Relaxed structures: Fm-3m Pd(100) on P63mc GaN(10-10)

11 cells of Pd(100) on 5 of GaN(10-10), with [01-3] along [1-21-3]; the film is strained by +0.3% and −1.6% in the plane and +1.1% along its normal. The learned potential PET-MAD placed the film on the substrate, for up to three pairs of terminations. DFT then relaxed up to 6 Å on each side of the interface, with the rest of the substrate held and the rest of the film rigid, and the same atoms of each slab alone.

The interface (Ga70N70Pd66), relaxed in r2SCAN+rVV10:
206
Lattice="3.1824 5.1828 0 -12.7295 5.1828 0 0 0 43.2" pbc="T T F"
N -6.364 3.224 7.015
N -3.182 3.224 7.015
N 0 3.224 7.015
N -9.547 8.407 7.015
N -6.364 8.407 7.015
Ga -9.548 5.015 7.279
Ga -6.366 5.015 7.279
Ga -3.184 5.015 7.279
Ga -0.001 5.015 7.279
Ga -9.548 10.198 7.279
Ga -4.772 2.605 7.819
Ga -1.59 2.605 7.819
Ga 1.593 2.605 7.819
Ga -7.954 7.788 7.819
Ga -4.772 7.788 7.819
N -1.592 0.658 7.893
N -11.139 5.841 7.893
N -7.957 5.841 7.893
N -4.774 5.841 7.893
N -1.592 5.841 7.893
N -4.773 3.223 9.74
N -1.59 3.223 9.74
N 1.592 3.223 9.74
N -7.955 8.406 9.74
N -4.773 8.406 9.74
Ga -11.139 5.163 9.794
Ga -7.957 5.163 9.794
Ga -4.775 5.163 9.794
Ga -1.592 5.163 9.794
Ga 1.59 5.163 9.794
Ga -6.364 2.606 10.647
Ga -3.181 2.606 10.647
Ga 0.001 2.605 10.647
Ga -9.546 7.788 10.647
Ga -6.364 7.788 10.647
N -0.002 0.646 10.657
N -9.549 5.829 10.657
N -6.367 5.829 10.657
N -3.184 5.829 10.657
N -0.002 5.829 10.657
Ga 0 0 12.496
N -6.365 3.23 12.496
N -3.182 3.23 12.496
N 0 3.23 12.496
Ga -9.547 5.183 12.496
Ga -6.365 5.183 12.496
Ga -3.182 5.182 12.496
Ga 0 5.183 12.496
N -9.547 8.413 12.496
N -6.365 8.413 12.496
Ga -4.774 2.591 13.415
Ga -1.591 2.591 13.415
Ga 1.591 2.591 13.415
N -11.138 5.822 13.415
N -7.956 5.822 13.415
N -4.774 5.822 13.415
N -1.591 5.822 13.415
N 1.591 5.822 13.415
Ga -7.956 7.774 13.415
Ga -4.774 7.774 13.415
N -4.774 3.23 15.252
N -1.591 3.23 15.252
N 1.591 3.23 15.252
Ga -11.138 5.183 15.252
Ga -7.956 5.183 15.252
Ga -4.774 5.183 15.252
Ga -1.591 5.183 15.252
Ga 1.591 5.183 15.252
N -7.956 8.413 15.252
N -4.774 8.413 15.252
N 0 0.639 16.171
Ga -6.365 2.591 16.171
Ga -3.182 2.591 16.171
Ga 0 2.591 16.171
N -9.547 5.822 16.171
N -6.365 5.822 16.171
N -3.182 5.821 16.171
N 0 5.821 16.171
Ga -9.547 7.774 16.171
Ga -6.365 7.774 16.171
Ga 0 0 18.008
N -6.365 3.23 18.008
N -3.182 3.23 18.008
N 0 3.23 18.008
Ga -9.547 5.183 18.008
Ga -6.365 5.183 18.008
Ga -3.182 5.182 18.008
Ga 0 5.183 18.008
N -9.547 8.413 18.008
N -6.365 8.413 18.008
Ga -4.774 2.591 18.927
Ga -1.591 2.591 18.927
Ga 1.591 2.591 18.927
N -11.138 5.822 18.927
N -7.956 5.822 18.927
N -4.774 5.822 18.927
N -1.591 5.822 18.927
N 1.591 5.822 18.927
Ga -7.956 7.774 18.927
Ga -4.774 7.774 18.927
N -7.948 3.236 20.757
N -4.768 3.231 20.759
N -1.587 3.235 20.759
N 1.595 3.235 20.756
Ga -11.141 5.184 20.764
Ga -7.957 5.186 20.762
Ga -4.77 5.183 20.761
Ga -1.592 5.187 20.772
Ga 1.588 5.185 20.762
N -7.953 8.418 20.756
N -0.008 0.642 21.676
Ga -3.178 2.592 21.667
Ga 0.008 2.584 21.655
N -9.551 5.827 21.672
N -6.364 5.834 21.654
N -3.187 5.82 21.689
N 0.004 5.828 21.683
Ga -9.545 7.77 21.662
Ga -6.357 7.776 21.656
Ga -3.177 7.765 21.665
Ga 0.001 0.018 23.535
N 0.017 3.25 23.48
N -6.328 3.274 23.478
N -3.155 3.251 23.506
Ga -9.561 5.2 23.532
Ga -6.344 5.209 23.503
Ga 0.006 5.184 23.537
N -9.52 8.44 23.485
N -6.354 8.446 23.486
Ga -3.196 5.204 23.565
N -11.147 5.916 24.336
Ga -4.752 2.611 24.443
Ga -1.555 2.595 24.399
N -7.952 5.822 24.362
N -4.794 5.928 24.355
N -1.586 5.867 24.358
Ga -7.933 7.762 24.4
Ga -4.742 7.883 24.433
Ga 1.618 2.662 24.465
N 1.579 5.796 24.464
Pd 2.1 4.492 26.257
Pd -7.735 4.924 26.256
Pd -3.944 3.958 26.448
Pd -1.638 5.359 26.352
Pd -11.434 5.806 26.366
Pd -5.366 6.266 26.361
Pd -2.538 1.643 26.477
Pd -6.27 2.562 26.516
Pd -0.166 3.041 26.484
Pd -9.197 7.316 26.529
Pd -6.82 8.679 26.469
Pd -0.589 1.139 28.398
Pd -4.364 2.094 28.432
Pd -2.048 3.535 28.426
Pd -5.841 4.474 28.407
Pd 0.258 4.941 28.425
Pd -9.573 5.403 28.429
Pd -3.505 5.853 28.434
Pd -7.231 6.785 28.379
Pd -11.035 7.79 28.417
Pd -4.953 8.248 28.402
Pd -8.725 9.2 28.405
Pd -2.478 1.636 30.384
Pd -6.254 2.581 30.373
Pd -0.169 3.048 30.378
Pd -3.938 3.991 30.383
Pd 2.147 4.47 30.386
Pd -7.694 4.942 30.383
Pd -1.617 5.409 30.393
Pd -11.449 5.881 30.383
Pd -5.383 6.351 30.384
Pd -9.135 7.295 30.368
Pd -6.827 8.7 30.369
Pd -0.605 1.168 32.337
Pd -4.366 2.11 32.337
Pd -2.051 3.524 32.337
Pd -5.812 4.466 32.337
Pd 0.263 4.937 32.337
Pd -9.573 5.408 32.337
Pd -3.498 5.879 32.337
Pd -7.259 6.822 32.337
Pd -11.02 7.764 32.337
Pd -4.944 8.235 32.337
Pd -8.705 9.178 32.337
Pd -2.486 1.638 34.289
Pd -6.247 2.58 34.289
Pd -0.172 3.051 34.289
Pd -3.933 3.994 34.289
Pd 2.143 4.465 34.289
Pd -7.694 4.936 34.289
Pd -1.618 5.407 34.289
Pd -11.455 5.878 34.289
Pd -5.379 6.349 34.289
Pd -9.14 7.292 34.289
Pd -6.826 8.705 34.289
Pd -0.607 1.166 36.229
Pd -4.368 2.108 36.229
Pd -2.054 3.522 36.229
Pd -5.815 4.464 36.229
Pd 0.261 4.936 36.229
Pd -9.576 5.407 36.229
Pd -3.5 5.878 36.229
Pd -7.261 6.82 36.229
Pd -11.022 7.762 36.229
Pd -4.947 8.234 36.229
Pd -8.708 9.176 36.229

The strained slab of Fm-3m Pd(100) alone (Pd66), relaxed in r2SCAN+rVV10:
66
Lattice="3.1824 5.1828 0 -12.7295 5.1828 0 0 0 23.04" pbc="T T F"
Pd -2.48 1.642 6.652
Pd -6.241 2.583 6.653
Pd -0.164 3.05 6.653
Pd -3.926 3.995 6.653
Pd 2.148 4.468 6.654
Pd -7.688 4.94 6.653
Pd -1.612 5.409 6.654
Pd -11.446 5.877 6.653
Pd -5.372 6.349 6.653
Pd -9.136 7.297 6.651
Pd -6.818 8.704 6.653
Pd -0.599 1.168 8.594
Pd -4.36 2.111 8.594
Pd -2.045 3.523 8.593
Pd -5.807 4.466 8.594
Pd 0.268 4.938 8.594
Pd -9.567 5.408 8.593
Pd -3.492 5.879 8.594
Pd -7.254 6.823 8.594
Pd -11.014 7.763 8.593
Pd -4.939 8.235 8.594
Pd -8.699 9.177 8.594
Pd -2.48 1.639 10.547
Pd -6.241 2.581 10.546
Pd -0.164 3.051 10.546
Pd -3.926 3.994 10.546
Pd 2.149 4.466 10.546
Pd -7.688 4.937 10.546
Pd -1.612 5.407 10.546
Pd -11.447 5.878 10.546
Pd -5.372 6.349 10.547
Pd -9.135 7.293 10.547
Pd -6.819 8.705 10.547
Pd -0.598 1.167 12.497
Pd -4.359 2.109 12.497
Pd -2.045 3.523 12.497
Pd -5.806 4.465 12.497
Pd 0.27 4.936 12.497
Pd -9.567 5.407 12.497
Pd -3.491 5.878 12.497
Pd -7.252 6.821 12.497
Pd -11.013 7.763 12.497
Pd -4.938 8.234 12.497
Pd -8.699 9.177 12.497
Pd -2.48 1.637 14.449
Pd -6.241 2.579 14.449
Pd -0.165 3.05 14.449
Pd -3.926 3.993 14.449
Pd 2.149 4.464 14.449
Pd -7.687 4.935 14.449
Pd -1.612 5.406 14.449
Pd -11.448 5.877 14.449
Pd -5.373 6.348 14.449
Pd -9.134 7.291 14.449
Pd -6.819 8.704 14.449
Pd -0.601 1.165 16.389
Pd -4.362 2.107 16.389
Pd -2.047 3.521 16.389
Pd -5.808 4.463 16.389
Pd 0.267 4.934 16.389
Pd -9.569 5.406 16.389
Pd -3.494 5.877 16.389
Pd -7.255 6.819 16.389
Pd -11.016 7.761 16.389
Pd -4.94 8.233 16.389
Pd -8.701 9.175 16.389
